Relaxed structures from a DFT study of Ta on Mo's site in free-standing monolayer 2H-MoS2

They can include metastable forms and reference structures, such as a clean host or a free molecule. Learned potentials proposed many of the starting structures, and made any amorphous part.

A slab (Mo35S72Ta, charge +2, net moment 1 μB), relaxed in r2SCAN+rVV10:
108
Lattice="19.0338 0 0 -9.5169 16.4837 0 0 0 19" pbc="T T F"
S 6.355 1.834 7.944
S 9.519 1.83 7.941
S 12.682 1.834 7.944
S 0.002 1.871 7.95
S -1.594 4.608 7.944
S 1.596 4.607 7.946
S 4.765 4.58 7.946
S 7.932 4.58 7.943
S 11.104 4.581 7.942
S 14.272 4.58 7.945
S -3.172 7.335 7.942
S 0.002 7.335 7.943
S 3.174 7.334 7.944
S 6.349 7.326 7.944
S 9.518 7.321 7.942
S 12.687 7.326 7.942
S -4.749 10.065 7.941
S -1.584 10.074 7.942
S 1.588 10.075 7.943
S 4.754 10.065 7.943
S 7.928 10.066 7.947
S 11.108 10.067 7.945
S -6.33 12.803 7.949
S -3.158 12.815 7.941
S 0.003 12.815 7.941
S 3.162 12.814 7.942
S 9.52 12.807 7.949
S -7.888 15.548 7.945
S 7.889 15.548 7.944
S -4.729 15.557 7.946
S -1.578 15.565 7.942
S 1.581 15.566 7.943
S 4.732 15.556 7.947
S 3.177 1.835 7.954
S 15.861 1.836 7.953
S 6.333 12.803 7.951
Mo 6.36 0.004 9.499
Mo 12.678 0.003 9.499
Mo 4.762 2.743 9.5
Mo 7.94 2.748 9.499
Mo 11.099 2.749 9.498
Mo 14.274 2.744 9.499
Mo -1.594 2.791 9.5
Mo 1.596 2.789 9.501
Mo -3.182 5.509 9.499
Mo 0.001 5.507 9.5
Mo 3.184 5.507 9.501
Mo 6.348 5.499 9.5
Mo 9.518 5.491 9.498
Mo 12.69 5.498 9.498
Mo -4.757 8.239 9.498
Mo -1.583 8.248 9.499
Mo 1.587 8.249 9.5
Mo 4.759 8.239 9.5
Mo 7.936 8.237 9.5
Mo 11.102 8.238 9.499
Mo -6.331 10.974 9.499
Mo -3.167 10.987 9.498
Mo 0.001 10.985 9.499
Mo 3.172 10.986 9.5
Mo 6.335 10.975 9.501
Mo 9.518 10.98 9.501
Mo -7.918 13.714 9.501
Mo -4.742 13.723 9.499
Mo -1.575 13.732 9.498
Mo 1.581 13.733 9.499
Mo 4.745 13.724 9.501
Mo 7.922 13.715 9.502
Mo -6.301 16.473 9.5
Mo 0.001 16.481 9.498
Mo 6.304 16.472 9.502
Ta 9.518 16.469 9.501
S 3.178 1.836 11.048
S 15.859 1.837 11.047
S 6.356 1.834 11.054
S 9.52 1.83 11.055
S 12.681 1.834 11.054
S 0.001 1.872 11.051
S -1.595 4.609 11.056
S 1.596 4.608 11.055
S 4.766 4.58 11.054
S 7.933 4.579 11.055
S 11.105 4.58 11.054
S 14.271 4.58 11.052
S -3.172 7.336 11.055
S 0.001 7.336 11.056
S 3.174 7.335 11.057
S 6.349 7.326 11.056
S 9.519 7.32 11.056
S 12.688 7.326 11.055
S -4.749 10.064 11.056
S -1.584 10.074 11.056
S 1.587 10.075 11.057
S 4.754 10.065 11.058
S 7.928 10.066 11.054
S 11.109 10.066 11.053
S -6.329 12.802 11.05
S -3.157 12.814 11.056
S 0.002 12.815 11.056
S 3.161 12.814 11.058
S 6.333 12.803 11.052
S 9.52 12.806 11.053
S -7.887 15.548 11.057
S 7.889 15.549 11.059
S -4.728 15.557 11.053
S -1.578 15.565 11.055
S 1.58 15.566 11.055
S 4.731 15.557 11.055

A slab (Mo35S72Ta, net moment 1 μB), relaxed in r2SCAN+rVV10:
108
Lattice="19.0338 0 0 -9.5169 16.4837 0 0 0 19" pbc="T T F"
S 3.18 1.834 7.95
S 6.351 1.831 7.945
S 9.518 1.831 7.943
S 12.685 1.832 7.945
S 0.001 1.875 7.944
S -1.591 4.604 7.945
S 1.594 4.601 7.945
S 4.762 4.582 7.945
S 7.933 4.579 7.944
S 11.103 4.579 7.944
S 14.273 4.582 7.944
S -3.172 7.334 7.942
S 0.001 7.337 7.942
S 3.174 7.333 7.942
S 6.346 7.325 7.944
S 9.518 7.324 7.944
S 12.69 7.326 7.943
S -4.751 10.068 7.942
S -1.583 10.074 7.942
S 1.585 10.074 7.942
S 4.753 10.068 7.942
S 7.929 10.068 7.945
S 11.106 10.068 7.945
S -6.327 12.804 7.946
S -3.162 12.814 7.943
S 0.001 12.817 7.942
S 3.164 12.814 7.942
S 6.33 12.803 7.946
S 9.518 12.812 7.95
S -7.89 15.544 7.94
S 7.893 15.545 7.943
S -4.735 15.561 7.946
S -1.578 15.564 7.942
S 1.579 15.564 7.942
S 4.735 15.559 7.945
S 15.858 1.833 7.951
Mo 4.763 2.749 9.5
Mo 7.934 2.748 9.5
Mo 11.101 2.747 9.499
Mo 14.274 2.748 9.499
Mo -1.595 2.781 9.499
Mo 1.598 2.775 9.5
Mo -3.178 5.507 9.499
Mo 0.002 5.511 9.499
Mo 3.179 5.508 9.499
Mo 6.347 5.495 9.5
Mo 9.518 5.494 9.5
Mo 12.688 5.496 9.499
Mo -4.756 8.242 9.5
Mo -1.585 8.247 9.499
Mo 1.587 8.247 9.499
Mo 4.758 8.242 9.5
Mo 7.931 8.239 9.5
Mo 11.104 8.238 9.5
Mo -6.334 10.978 9.5
Mo -3.166 10.985 9.5
Mo 0.001 10.988 9.5
Mo 3.168 10.986 9.5
Mo 6.336 10.977 9.5
Mo 9.518 10.984 9.5
Mo -7.913 13.709 9.5
Mo -4.743 13.727 9.5
Mo -1.58 13.733 9.5
Mo 1.582 13.732 9.5
Mo 4.746 13.726 9.5
Mo 7.914 13.712 9.5
Ta -9.509 16.478 9.5
Mo -6.311 16.481 9.5
Mo -3.157 16.481 9.5
Mo 0.001 16.482 9.5
Mo 3.159 16.482 9.499
Mo 6.31 16.476 9.5
S 3.18 1.834 11.05
S 15.858 1.834 11.048
S 6.351 1.831 11.054
S 9.518 1.831 11.056
S 12.685 1.832 11.054
S 0 1.876 11.056
S -1.591 4.604 11.053
S 1.594 4.601 11.053
S 4.762 4.583 11.054
S 7.933 4.579 11.056
S 11.103 4.579 11.055
S 14.273 4.582 11.054
S -3.172 7.334 11.057
S 0.001 7.337 11.057
S 3.174 7.334 11.057
S 6.346 7.325 11.056
S 9.518 7.324 11.056
S 12.69 7.325 11.056
S -4.751 10.068 11.057
S -1.583 10.074 11.057
S 1.585 10.074 11.057
S 4.753 10.068 11.057
S 7.929 10.068 11.055
S 11.106 10.068 11.055
S -6.327 12.803 11.054
S -3.162 12.814 11.057
S 0.001 12.817 11.057
S 3.164 12.814 11.057
S 6.33 12.803 11.054
S 9.518 12.812 11.05
S -7.89 15.544 11.06
S 7.893 15.545 11.056
S -4.735 15.561 11.054
S -1.578 15.564 11.057
S 1.58 15.564 11.057
S 4.734 15.56 11.054

A slab (Mo35S72Ta, charge +1, net moment 2 μB), relaxed in r2SCAN+rVV10:
108
Lattice="19.0338 0 0 -9.5169 16.4837 0 0 0 19" pbc="T T F"
S 6.353 1.834 7.942
S 9.517 1.831 7.941
S 12.68 1.833 7.943
S 0 1.872 7.946
S -1.595 4.606 7.941
S 1.594 4.607 7.939
S 4.764 4.581 7.943
S 7.931 4.58 7.942
S 11.102 4.581 7.943
S 14.27 4.581 7.944
S -3.174 7.335 7.941
S -0.001 7.335 7.942
S 3.173 7.335 7.94
S 6.347 7.327 7.941
S 9.517 7.323 7.941
S 12.686 7.327 7.942
S -4.753 10.067 7.94
S -1.586 10.075 7.941
S 1.585 10.075 7.941
S 4.752 10.067 7.94
S 7.927 10.068 7.943
S 11.106 10.068 7.943
S -6.335 12.805 7.945
S -3.163 12.815 7.941
S -0.001 12.816 7.94
S 3.162 12.815 7.941
S 6.333 12.805 7.947
S 9.516 12.808 7.945
S -7.888 15.549 7.938
S 7.887 15.549 7.938
S -4.732 15.557 7.941
S -1.58 15.566 7.942
S 1.58 15.566 7.943
S 4.732 15.557 7.944
S 3.175 1.836 7.951
S 15.857 1.836 7.951
Mo 6.356 0.003 9.499
Mo 9.516 -0.001 9.5
Mo 12.676 0.002 9.5
Mo 4.762 2.746 9.498
Mo 7.936 2.748 9.499
Mo 11.097 2.748 9.5
Mo 14.271 2.745 9.5
Mo -1.598 2.791 9.499
Mo 1.596 2.793 9.499
Mo -3.181 5.507 9.499
Mo 0 5.505 9.499
Mo 3.18 5.506 9.498
Mo 6.346 5.499 9.498
Mo 9.517 5.494 9.499
Mo 12.687 5.499 9.499
Mo -4.758 8.241 9.499
Mo -1.586 8.248 9.499
Mo 1.585 8.248 9.499
Mo 4.758 8.241 9.499
Mo 7.933 8.239 9.499
Mo 11.101 8.239 9.499
Mo -6.334 10.977 9.499
Mo -3.171 10.987 9.499
Mo -0.001 10.987 9.499
Mo 3.169 10.987 9.499
Mo 6.334 10.977 9.499
Mo 9.516 10.981 9.499
Mo -4.747 13.727 9.499
Mo -1.58 13.733 9.499
Mo 1.579 13.733 9.5
Mo 4.745 13.726 9.5
Mo 7.923 13.715 9.5
Mo 11.11 13.714 9.499
Mo -6.301 16.472 9.499
Mo 6.303 16.472 9.5
Ta 9.515 16.467 9.5
S 3.175 1.836 11.046
S 15.857 1.836 11.048
S 6.352 1.834 11.056
S 9.516 1.831 11.058
S 12.68 1.834 11.057
S 0 1.872 11.053
S -1.594 4.607 11.058
S 1.595 4.608 11.058
S 4.764 4.581 11.054
S 7.931 4.581 11.055
S 11.102 4.581 11.056
S 14.27 4.581 11.055
S -3.174 7.335 11.057
S 0 7.335 11.056
S 3.173 7.334 11.056
S 6.347 7.327 11.056
S 9.517 7.323 11.057
S 12.686 7.327 11.057
S -4.753 10.067 11.058
S -1.586 10.075 11.057
S 1.585 10.075 11.057
S 4.752 10.066 11.058
S 7.927 10.067 11.055
S 11.106 10.068 11.055
S -6.334 12.805 11.053
S -3.163 12.815 11.057
S -0.001 12.816 11.058
S 3.161 12.815 11.058
S 6.333 12.804 11.053
S 9.517 12.807 11.054
S -7.888 15.549 11.06
S 7.887 15.549 11.062
S -4.732 15.558 11.057
S -1.581 15.566 11.057
S 1.579 15.565 11.057
S 4.731 15.557 11.057

A slab (Mo35S72Ta, charge +1), relaxed in r2SCAN+rVV10:
108
Lattice="19.0338 0 0 -9.5169 16.4837 0 0 0 19" pbc="T T F"
S 6.353 1.833 7.947
S 9.518 1.832 7.945
S 12.683 1.834 7.947
S 0 1.879 7.948
S -1.593 4.607 7.949
S 1.595 4.606 7.949
S 4.764 4.584 7.946
S 7.934 4.58 7.945
S 11.102 4.58 7.946
S 14.271 4.584 7.947
S -3.173 7.336 7.944
S 0.001 7.341 7.943
S 3.175 7.337 7.942
S 6.347 7.326 7.944
S 9.518 7.324 7.945
S 12.69 7.326 7.945
S -4.749 10.067 7.943
S -1.582 10.075 7.943
S 1.585 10.075 7.943
S 4.752 10.067 7.943
S 7.929 10.067 7.947
S 11.106 10.066 7.947
S -3.158 12.813 7.944
S 0.002 12.818 7.944
S 3.161 12.814 7.944
S -7.889 15.545 7.946
S 7.891 15.546 7.948
S -1.575 15.564 7.943
S 1.578 15.565 7.945
S 4.731 15.561 7.95
S 3.181 1.835 7.952
S 15.856 1.835 7.954
S -6.324 12.801 7.95
S 6.327 12.801 7.95
S 9.518 12.812 7.953
S -4.73 15.561 7.95
Ta 0.004 -0.001 9.499
Mo 6.364 -0.001 9.5
Mo 9.518 -0.002 9.501
Mo 12.673 0.001 9.501
Mo 4.763 2.749 9.499
Mo 7.936 2.75 9.5
Mo 11.1 2.748 9.501
Mo 14.275 2.749 9.5
Mo -1.596 2.783 9.499
Mo 1.597 2.779 9.499
Mo -3.181 5.509 9.5
Mo 0.002 5.514 9.499
Mo 3.182 5.511 9.499
Mo 6.348 5.497 9.5
Mo 9.518 5.495 9.5
Mo 12.687 5.498 9.501
Mo -4.756 8.243 9.5
Mo -1.584 8.249 9.5
Mo 1.587 8.249 9.5
Mo 4.758 8.243 9.5
Mo 7.932 8.239 9.5
Mo 11.104 8.237 9.5
Mo -6.334 10.975 9.5
Mo -3.165 10.985 9.5
Mo 0.002 10.989 9.5
Mo 3.168 10.986 9.5
Mo 6.335 10.974 9.5
Mo 9.518 10.986 9.5
Mo -7.908 13.71 9.499
Mo -4.74 13.726 9.5
Mo -1.578 13.733 9.5
Mo 1.581 13.732 9.501
Mo 4.744 13.726 9.5
Mo 7.91 13.712 9.5
Mo -6.309 16.479 9.499
Mo 6.309 16.476 9.5
S 3.181 1.835 11.046
S 15.857 1.835 11.046
S -1.592 4.607 11.05
S 1.595 4.606 11.049
S -6.324 12.801 11.049
S 9.519 12.813 11.046
S -4.731 15.561 11.049
S 6.352 1.833 11.053
S 9.517 1.833 11.056
S 12.684 1.834 11.054
S 0 1.879 11.05
S 4.764 4.584 11.052
S 7.933 4.58 11.056
S 11.102 4.58 11.056
S 14.271 4.584 11.054
S -3.172 7.336 11.057
S 0.001 7.34 11.056
S 3.175 7.336 11.056
S 6.346 7.326 11.055
S 9.518 7.324 11.056
S 12.69 7.326 11.056
S -4.75 10.067 11.057
S -1.582 10.075 11.057
S 1.585 10.074 11.057
S 4.752 10.067 11.057
S 7.929 10.067 11.053
S 11.106 10.067 11.053
S -3.158 12.813 11.057
S 0.002 12.817 11.058
S 3.162 12.813 11.057
S 6.328 12.801 11.05
S -7.89 15.546 11.052
S 7.892 15.546 11.051
S -1.576 15.565 11.057
S 1.579 15.565 11.057
S 4.732 15.561 11.051

A slab (Mo35S72Ta, charge +1, net moment 2 μB), relaxed in HSE06:
108
Lattice="18.902 0 0 -9.451 16.3696 0 0 0 19" pbc="T T F"
S 9.451 1.819 7.949
S -1.585 4.584 7.943
S 1.585 4.584 7.943
S 3.154 7.285 7.95
S 9.451 7.272 7.95
S 12.598 7.276 7.95
S -4.721 9.997 7.948
S -1.575 10.005 7.95
S 1.574 10.005 7.95
S 4.721 9.997 7.948
S 0 12.728 7.949
S -7.82 15.435 7.942
S -4.69 15.446 7.946
S 4.69 15.446 7.945
S 7.82 15.435 7.942
S 3.155 1.822 7.964
S 6.31 1.822 7.95
S 12.592 1.822 7.95
S 15.748 1.822 7.963
S 0 1.868 7.958
S 7.877 4.549 7.951
S 11.024 4.549 7.951
S 4.733 4.551 7.952
S 14.169 4.551 7.952
S -3.154 7.285 7.95
S 0 7.287 7.952
S 6.304 7.276 7.95
S 7.873 9.996 7.952
S 11.029 9.996 7.952
S -6.291 12.713 7.953
S -3.142 12.725 7.951
S 3.141 12.725 7.95
S 6.291 12.713 7.953
S 9.451 12.716 7.951
S -1.568 15.458 7.951
S 1.567 15.458 7.951
Mo 6.313 0.003 9.5
Mo 9.451 0.001 9.5
Mo 12.588 0.003 9.5
Mo 4.732 2.729 9.5
Mo 7.881 2.729 9.5
Mo 11.021 2.729 9.5
Mo 14.17 2.729 9.5
Mo -1.589 2.791 9.5
Mo 1.588 2.792 9.5
Mo -3.158 5.469 9.5
Mo 0 5.468 9.5
Mo 3.158 5.469 9.5
Mo 6.303 5.461 9.5
Mo 9.451 5.457 9.5
Mo 12.599 5.461 9.5
Mo -1.577 8.191 9.5
Mo 1.577 8.191 9.5
Mo 4.727 8.185 9.5
Mo 7.878 8.181 9.5
Mo 11.024 8.181 9.5
Mo 14.175 8.185 9.5
Mo -6.291 10.9 9.5
Mo -3.148 10.909 9.5
Mo 0 10.912 9.5
Mo 3.148 10.909 9.5
Mo 6.291 10.9 9.5
Mo 9.451 10.903 9.5
Mo -4.715 13.632 9.5
Mo -1.569 13.637 9.5
Mo 1.569 13.637 9.5
Mo 4.714 13.632 9.5
Mo 7.871 13.615 9.5
Mo 11.031 13.614 9.5
Mo -6.239 16.348 9.5
Mo 6.239 16.348 9.5
Ta 9.452 16.332 9.499
S 3.154 1.822 11.036
S 15.748 1.822 11.037
S 0 1.867 11.041
S 7.877 4.549 11.049
S 11.024 4.549 11.049
S 4.733 4.551 11.048
S 14.169 4.551 11.048
S 0 7.286 11.048
S 7.873 9.996 11.049
S 11.029 9.996 11.049
S -6.291 12.713 11.047
S 3.141 12.725 11.05
S 6.291 12.713 11.047
S 9.451 12.716 11.049
S -1.568 15.458 11.049
S 1.567 15.458 11.049
S 6.31 1.822 11.05
S 9.451 1.819 11.051
S 12.592 1.822 11.05
S -1.585 4.584 11.057
S 1.584 4.583 11.056
S -3.154 7.285 11.05
S 3.154 7.285 11.05
S 6.304 7.276 11.05
S 9.451 7.272 11.05
S 12.598 7.276 11.05
S -4.721 9.997 11.052
S -1.575 10.005 11.051
S 1.574 10.005 11.051
S 4.721 9.997 11.052
S -3.142 12.725 11.05
S 0 12.728 11.051
S -7.821 15.436 11.058
S -4.69 15.446 11.055
S 4.69 15.446 11.055
S 7.82 15.436 11.058

A slab (Mo35S72Ta, charge +1), relaxed in HSE06:
108
Lattice="18.902 0 0 -9.451 16.3696 0 0 0 19" pbc="T T F"
S 9.449 1.82 7.95
S -1.58 4.595 7.944
S 7.878 4.55 7.949
S 0.002 7.288 7.95
S 3.154 7.286 7.947
S 9.449 7.272 7.949
S 12.599 7.277 7.949
S -4.722 9.999 7.949
S -1.574 10.008 7.949
S 4.718 9.996 7.947
S -3.143 12.727 7.95
S -0.003 12.729 7.949
S 3.14 12.724 7.95
S -7.825 15.431 7.919
S 4.682 15.44 7.944
S -1.569 15.459 7.949
S 3.168 1.827 7.951
S 6.312 1.82 7.951
S 12.597 1.824 7.951
S 15.761 1.813 7.969
S -0.006 1.872 7.96
S 11.026 4.547 7.952
S 14.17 4.548 7.951
S 1.59 4.567 7.954
S 4.73 4.553 7.952
S -3.152 7.284 7.952
S 6.303 7.274 7.951
S 1.575 10.004 7.95
S 7.873 9.996 7.952
S 11.03 9.993 7.951
S -6.291 12.718 7.957
S 6.291 12.709 7.954
S 9.453 12.712 7.951
S 7.827 15.439 7.96
S -4.709 15.458 7.957
S 1.566 15.457 7.952
Mo 3.175 0.02 9.5
Mo 6.314 -0.001 9.5
Mo 9.45 0 9.5
Mo 12.589 0.006 9.5
Mo 1.59 2.746 9.5
Mo 4.738 2.73 9.5
Mo 7.881 2.734 9.5
Mo 11.022 2.726 9.5
Mo 14.181 2.725 9.5
Mo -1.576 2.81 9.5
Mo 0.005 5.472 9.5
Mo 3.159 5.478 9.5
Mo 6.304 5.457 9.5
Mo 9.452 5.456 9.5
Mo 12.601 5.462 9.5
Mo 15.74 5.464 9.5
Mo -4.727 8.186 9.5
Mo -1.574 8.195 9.5
Mo 1.577 8.188 9.5
Mo 4.726 8.185 9.5
Mo 7.877 8.182 9.5
Mo 11.023 8.177 9.5
Mo -6.293 10.902 9.5
Mo -3.149 10.91 9.5
Mo 0 10.913 9.5
Mo 3.148 10.91 9.5
Mo 6.286 10.895 9.5
Mo 9.456 10.901 9.5
Mo -4.711 13.633 9.5
Mo -1.572 13.641 9.5
Mo 1.567 13.635 9.5
Mo 4.715 13.629 9.5
Mo 7.869 13.62 9.5
Mo 11.021 13.61 9.5
Ta -9.385 16.331 9.5
Mo 6.23 16.33 9.5
S 3.168 1.827 11.049
S 6.312 1.82 11.049
S 9.449 1.82 11.05
S 12.597 1.824 11.049
S 15.761 1.813 11.031
S -0.006 1.872 11.04
S 11.026 4.547 11.047
S 14.17 4.548 11.049
S 1.59 4.568 11.046
S 4.73 4.554 11.047
S -3.153 7.284 11.047
S 0.002 7.288 11.05
S 6.303 7.274 11.048
S 12.599 7.277 11.05
S 1.575 10.004 11.049
S 7.873 9.996 11.047
S 11.031 9.993 11.048
S -6.291 12.718 11.043
S -3.143 12.727 11.05
S 3.14 12.724 11.05
S 6.29 12.709 11.046
S 9.453 12.712 11.049
S 7.827 15.439 11.04
S -4.709 15.458 11.043
S 1.566 15.457 11.047
S -1.58 4.595 11.056
S 7.878 4.55 11.05
S 3.154 7.286 11.053
S 9.449 7.271 11.05
S -4.721 9.999 11.051
S -1.574 10.008 11.051
S 4.718 9.996 11.053
S -0.003 12.729 11.051
S -7.826 15.431 11.081
S 4.682 15.44 11.056
S -1.569 15.459 11.051

A slab (Mo35S72Ta, charge +1), relaxed in HSE06:
108
Lattice="18.902 0 0 -9.451 16.3696 0 0 0 19" pbc="T T F"
S 9.451 1.82 7.949
S -1.584 4.584 7.945
S 1.585 4.585 7.944
S 6.304 7.276 7.95
S 9.451 7.272 7.95
S 12.599 7.276 7.95
S -4.72 9.997 7.948
S -1.574 10.005 7.949
S 1.574 10.005 7.95
S 4.721 9.997 7.948
S 0 12.728 7.949
S -7.822 15.433 7.942
S -4.689 15.445 7.946
S 4.689 15.445 7.947
S 7.821 15.434 7.943
S 3.156 1.82 7.965
S 6.31 1.822 7.951
S 12.592 1.822 7.951
S 15.746 1.821 7.965
S 0 1.865 7.962
S 7.878 4.549 7.951
S 11.024 4.549 7.951
S 4.733 4.552 7.951
S 14.169 4.552 7.952
S -3.154 7.285 7.95
S 0 7.288 7.951
S 3.154 7.285 7.95
S 7.873 9.996 7.952
S 11.029 9.995 7.952
S -6.291 12.712 7.953
S -3.143 12.724 7.951
S 3.142 12.724 7.95
S 6.29 12.712 7.953
S 9.452 12.714 7.952
S -1.567 15.457 7.951
S 1.567 15.457 7.951
Mo 6.314 0.002 9.5
Mo 9.451 0.001 9.5
Mo 12.587 0.003 9.501
Mo 4.733 2.73 9.5
Mo 7.881 2.729 9.5
Mo 11.021 2.729 9.5
Mo 14.17 2.729 9.501
Mo -1.589 2.792 9.501
Mo 1.589 2.794 9.5
Mo -3.159 5.469 9.5
Mo 0 5.47 9.5
Mo 3.16 5.469 9.5
Mo 6.304 5.461 9.5
Mo 9.451 5.457 9.5
Mo 12.599 5.46 9.5
Mo -1.577 8.191 9.5
Mo 1.577 8.191 9.5
Mo 4.728 8.185 9.5
Mo 7.878 8.18 9.5
Mo 11.025 8.18 9.5
Mo 14.174 8.185 9.5
Mo -6.291 10.899 9.5
Mo -3.148 10.908 9.5
Mo 0 10.912 9.5
Mo 3.148 10.908 9.5
Mo 6.291 10.899 9.5
Mo 9.451 10.902 9.5
Mo -4.716 13.631 9.5
Mo -1.57 13.637 9.5
Mo 1.569 13.637 9.5
Mo 4.714 13.63 9.501
Mo 7.871 13.613 9.5
Mo 11.032 13.612 9.501
Mo -6.236 16.347 9.5
Mo 6.238 16.348 9.5
Ta 9.452 16.33 9.5
S 3.157 1.821 11.035
S 6.31 1.822 11.05
S 15.746 1.82 11.036
S 0.001 1.865 11.038
S 7.878 4.549 11.048
S 11.024 4.549 11.049
S 4.733 4.552 11.049
S 14.169 4.552 11.049
S -3.154 7.285 11.05
S 0 7.288 11.048
S 3.155 7.285 11.05
S 6.304 7.276 11.05
S 7.873 9.995 11.048
S 11.029 9.995 11.048
S -6.291 12.711 11.048
S -3.142 12.724 11.05
S 6.291 12.712 11.047
S 9.451 12.714 11.049
S -1.567 15.457 11.049
S 1.566 15.457 11.049
S 9.451 1.82 11.051
S 12.592 1.822 11.05
S -1.584 4.584 11.056
S 1.585 4.584 11.056
S 9.451 7.272 11.05
S 12.599 7.276 11.05
S -4.72 9.997 11.052
S -1.574 10.005 11.051
S 1.574 10.005 11.05
S 4.721 9.998 11.052
S 0 12.728 11.051
S 3.141 12.724 11.05
S -7.822 15.434 11.058
S -4.689 15.445 11.055
S 4.689 15.445 11.054
S 7.822 15.433 11.056

A slab (Mo35S72Ta, net moment 1 μB), relaxed in HSE06:
108
Lattice="18.902 0 0 -9.451 16.3696 0 0 0 19" pbc="T T F"
S -1.578 4.584 7.945
S 3.152 7.282 7.95
S 4.721 9.998 7.95
S -7.827 15.432 7.925
S 4.692 15.445 7.945
S 7.833 15.439 7.95
S 3.162 1.823 7.953
S 6.307 1.819 7.953
S 9.45 1.819 7.952
S 12.596 1.82 7.952
S 15.753 1.818 7.967
S -0.003 1.867 7.95
S 7.877 4.548 7.952
S 11.025 4.548 7.953
S 1.585 4.563 7.952
S 4.729 4.552 7.953
S 14.173 4.551 7.952
S -3.152 7.284 7.952
S 0.003 7.285 7.951
S 6.301 7.275 7.952
S 9.451 7.274 7.952
S 12.601 7.276 7.952
S -4.721 10.001 7.95
S -1.573 10.005 7.951
S 1.574 10.004 7.951
S 7.874 9.998 7.953
S 11.029 9.998 7.953
S -6.29 12.718 7.953
S -3.145 12.729 7.952
S -0.001 12.729 7.951
S 3.143 12.724 7.951
S 6.292 12.715 7.952
S 9.454 12.719 7.953
S -4.708 15.458 7.953
S -1.571 15.457 7.95
S 1.567 15.457 7.952
Mo 3.179 0.007 9.5
Mo 9.449 -0.001 9.5
Mo 12.589 0 9.5
Mo 1.593 2.748 9.5
Mo 4.733 2.731 9.5
Mo 7.879 2.73 9.5
Mo 11.024 2.727 9.5
Mo 14.173 2.73 9.5
Mo -1.58 2.792 9.5
Mo -3.156 5.467 9.5
Mo 0.003 5.47 9.5
Mo 3.155 5.469 9.5
Mo 6.303 5.458 9.5
Mo 9.451 5.457 9.5
Mo 12.601 5.459 9.5
Mo -4.726 8.186 9.5
Mo -1.574 8.191 9.5
Mo 1.578 8.189 9.5
Mo 4.725 8.185 9.5
Mo 7.876 8.182 9.5
Mo 11.026 8.181 9.5
Mo -6.293 10.904 9.5
Mo -3.147 10.911 9.5
Mo 0 10.913 9.5
Mo 3.148 10.909 9.5
Mo 6.292 10.902 9.5
Mo 9.452 10.905 9.5
Mo -4.717 13.636 9.5
Mo -1.572 13.639 9.5
Mo 1.571 13.637 9.5
Mo 4.715 13.632 9.5
Mo 7.868 13.616 9.5
Mo 11.034 13.612 9.5
Ta -9.409 16.345 9.5
Mo 6.243 16.342 9.5
Mo -3.138 16.367 9.5
S 3.162 1.823 11.047
S 6.307 1.819 11.048
S 9.45 1.819 11.049
S 12.596 1.82 11.049
S 15.753 1.818 11.033
S -0.003 1.866 11.05
S 7.877 4.548 11.049
S 11.025 4.548 11.047
S 1.585 4.563 11.049
S 4.729 4.552 11.048
S 14.173 4.55 11.049
S -3.152 7.284 11.049
S 0.003 7.285 11.049
S 6.301 7.275 11.048
S 9.451 7.274 11.049
S 12.601 7.276 11.049
S -1.573 10.006 11.05
S 1.574 10.004 11.05
S 7.874 9.998 11.047
S 11.029 9.998 11.048
S -6.29 12.718 11.048
S -3.145 12.729 11.049
S -0.001 12.729 11.05
S 3.143 12.724 11.049
S 6.292 12.715 11.049
S 9.454 12.72 11.047
S 7.833 15.439 11.05
S -4.709 15.458 11.048
S 1.567 15.457 11.049
S -1.578 4.584 11.055
S 3.152 7.282 11.051
S -4.721 10.001 11.05
S 4.721 9.999 11.051
S -7.828 15.432 11.075
S 4.692 15.445 11.055
S -1.571 15.457 11.05
